Computed properties of PbLa3As3S (P-6m2)

PbLa3As3S was derived from BaLa3As3S (P-6m2; itself a randomly generated crystal) by replacing Ba by Pb.

Method
We optimised the atoms and lattice with plane-wave PBEsol in our DFT code, keeping the symmetry. For comparison we relaxed it with the machine-learned potential MACE-MPA-0.

Computing times, on virtual CPUs of a shared Intel Xeon (Granite Rapids) server
Method | k-points | One run
PBEsol (our DFT code) | 6×6×2 | 19 s on 1 CPU
r2SCAN (VASP) | 6×6×2 | not given
MACE-MPA-0 | n/a | under 1 s on 1 CPU
One run is the wall time to compute the 8-atom cell from scratch, at fixed geometry with those k-points, plus any analysis of its bands, orbitals and charges, which differs between methods.

A machine-learned potential finds that this structure, once disturbed, distorts and gains at least 268 meV per atom. The formation energy's elemental references include the S8 molecule.

Structure
The crystal is hexagonal (P-6m2). Its primitive cell in fractional coordinates:
a, b, c = 5.065, 5.065, 11.725 Å; α, β, γ = 90°, 90°, 120°
S 0 0 0.5
As 0.6667 0.3333 0.7393
As 0 0 0
As 0.6667 0.3333 0.2607
Pb 0.3333 0.6667 0.5
La 0.6667 0.3333 0
La 0 0 0.7394
La 0 0 0.2606

Pb has 3 S at 2.92 Å.

Properties
Property | Method and value
Formation energy (eV/atom) | PBEsol gives −0.994, MACE-MPA-0 gives −1.098
Volume per atom (Å³) | PBEsol gives 32.57, MACE-MPA-0 gives 33.36
Highest TO phonon at Γ (cm⁻¹) | PBEsol gives 284, MACE-MPA-0 gives 263

It has no band gap in PBEsol.

Stability
At 0 K, MACE-MPA-0 finds it unstable against strain.